Relaxed structures: F-43m InP(110) on R-3m RbYS2(10-14)

3 cells of InP(110) on 2 of RbYS2(10-14), with [1-10] along [1-210]; the film is strained by +1.2% and −2.8% in the plane and +0.2% along its normal. The learned potential PET-MAD placed the film on the substrate, for up to three pairs of terminations. DFT then relaxed up to 6 Å on each side of the interface, with the rest of the substrate held and the rest of the film rigid, and the same atoms of each slab alone.

The interface (33 In, 33 P, 14 Rb, 28 S and 14 Y atoms), relaxed in r2SCAN+rVV10:
122
Lattice="4.0475 0 0 0 17.8725 0 0 0 56" pbc="T T F"
Rb 0.006 6.787 6.946
Rb 0.006 15.723 6.946
S 2.026 0.532 6.987
S 2.026 9.468 6.987
Y 4.047 2.256 7.421
S 2.025 4.167 7.411
Y 4.047 11.192 7.421
S 2.025 13.103 7.411
S 0.001 2.355 10.06
S 0.001 11.291 10.06
Y 2.023 4.265 10.169
Rb 2.026 8.656 10.162
Y 2.023 13.201 10.169
Rb 2.026 17.593 10.162
S 0 6.103 10.383
S 0 15.039 10.383
S 2.024 4.202 12.95
S 2.024 13.138 12.95
Rb 0 1.603 13.174
Y 0 6.071 13.174
Rb 0 10.54 13.174
Y 0 15.008 13.174
S 2.024 7.941 13.398
S 2.024 16.877 13.398
S 0 6.035 15.938
S 0 14.971 15.938
Rb 2.024 3.437 16.162
Y 2.024 7.905 16.162
Rb 2.024 12.373 16.162
Y 2.024 16.841 16.162
S 0 0.838 16.385
S 0 9.774 16.385
S 2.024 7.868 18.926
S 2.024 16.805 18.926
Y 0 0.802 19.149
Rb 0 5.27 19.149
Y 0 9.738 19.149
Rb 0 14.206 19.149
S 2.024 2.671 19.373
S 2.024 11.607 19.373
S 0 0.765 21.929
S 0 9.688 21.872
Y 2.024 11.516 22.083
Y 2.03 2.649 22.179
Rb 2.028 7.183 22.175
Rb 2.036 15.987 22.161
S 0.004 4.511 22.405
S 0.001 13.446 22.402
S 2.017 11.295 24.716
S 2.039 2.665 25.011
Rb 0.251 17.685 24.988
Y 0.006 4.536 25.145
Y 4.041 13.038 25.105
S 2.02 6.497 25.322
Rb 4.041 9.057 25.655
S 2.02 14.777 25.853
P 4.023 11.851 27.798
P 4.026 5.208 27.999
In 2.002 6.655 27.998
P 3.913 17.655 28.02
In 2.001 13.351 28.061
In 1.891 1.113 28.532
P 1.987 8.666 29.747
In 4.01 10.279 29.822
In 3.975 16.231 30.113
P 1.955 14.748 30.155
P 1.965 2.804 30.328
In 3.992 4.27 30.294
In 1.97 7.395 32.047
P 3.993 11.615 32.071
P 3.993 5.867 32.227
In 1.968 13.171 32.166
P 3.999 17.645 32.218
In 1.976 1.238 32.285
P 1.971 2.773 34.257
In 3.993 4.293 34.257
P 1.971 8.73 34.257
In 3.993 10.25 34.257
P 1.971 14.688 34.257
In 3.993 16.208 34.257
In 1.969 1.314 36.343
P 3.995 5.751 36.343
In 1.969 7.271 36.343
P 3.995 11.709 36.343
In 1.969 13.229 36.343
P 3.995 17.666 36.343
P 1.971 2.773 38.429
In 3.993 4.293 38.428
P 1.971 8.73 38.429
In 3.993 10.25 38.428
P 1.971 14.688 38.429
In 3.993 16.208 38.428
In 1.969 1.314 40.514
P 3.995 5.751 40.514
In 1.969 7.271 40.514
P 3.995 11.709 40.514
In 1.969 13.229 40.514
P 3.995 17.666 40.514
P 1.971 2.773 42.6
In 3.993 4.293 42.6
P 1.971 8.73 42.6
In 3.993 10.25 42.6
P 1.971 14.688 42.6
In 3.993 16.208 42.6
In 1.974 1.289 44.645
In 1.974 7.247 44.645
In 1.974 13.204 44.645
P 3.999 5.719 44.71
P 3.999 11.676 44.71
P 3.999 17.634 44.71
P 1.981 2.764 46.741
P 1.981 8.721 46.741
P 1.981 14.679 46.741
In 4.005 4.278 46.851
In 4.005 10.235 46.851
In 4.005 16.193 46.851
In 1.976 0.891 48.398
In 1.976 6.848 48.398
In 1.976 12.806 48.398
P 4.001 5.574 49.076
P 4.001 11.531 49.076
P 4.001 17.489 49.076

The strained slab of F-43m InP(110) alone (33 In and 33 P atoms), relaxed in r2SCAN+rVV10:
66
Lattice="4.0475 0 0 0 17.8725 0 0 0 34.56" pbc="T T F"
P 3.992 5.561 6.617
P 3.993 11.519 6.618
P 3.992 17.476 6.618
In 1.968 0.884 7.304
In 1.968 6.841 7.303
In 1.969 12.799 7.304
In 3.993 4.287 8.842
In 3.993 10.244 8.842
In 3.993 16.202 8.842
P 1.969 2.765 8.966
P 1.969 8.723 8.965
P 1.969 14.68 8.966
P 3.993 5.714 10.997
P 3.993 11.671 10.997
P 3.993 17.629 10.997
In 1.969 1.286 11.056
In 1.969 7.243 11.056
In 1.97 13.2 11.056
P 1.969 2.767 13.111
In 3.991 4.287 13.111
P 1.969 8.725 13.111
In 3.991 10.244 13.111
P 1.969 14.682 13.111
In 3.991 16.202 13.111
In 1.968 1.308 15.196
P 3.993 5.746 15.197
In 1.968 7.266 15.196
P 3.993 11.703 15.197
In 1.968 13.223 15.196
P 3.993 17.661 15.197
P 1.969 2.767 17.282
In 3.991 4.287 17.282
P 1.969 8.725 17.282
In 3.991 10.244 17.282
P 1.969 14.682 17.282
In 3.991 16.202 17.282
In 1.968 1.308 19.368
P 3.993 5.746 19.368
In 1.968 7.266 19.368
P 3.993 11.703 19.368
In 1.968 13.223 19.368
P 3.993 17.661 19.368
P 1.969 2.767 21.454
In 3.991 4.287 21.453
P 1.969 8.725 21.454
In 3.991 10.244 21.453
P 1.969 14.682 21.454
In 3.991 16.202 21.453
In 1.973 1.283 23.499
In 1.973 7.241 23.499
In 1.973 13.198 23.499
P 3.997 5.713 23.564
P 3.997 11.671 23.564
P 3.997 17.628 23.564
P 1.979 2.758 25.594
P 1.979 8.716 25.594
P 1.979 14.673 25.594
In 4.003 4.272 25.704
In 4.003 10.229 25.704
In 4.003 16.187 25.704
In 1.974 0.885 27.252
In 1.974 6.842 27.252
In 1.974 12.8 27.252
P 4 5.568 27.929
P 4 11.526 27.929
P 4 17.483 27.929
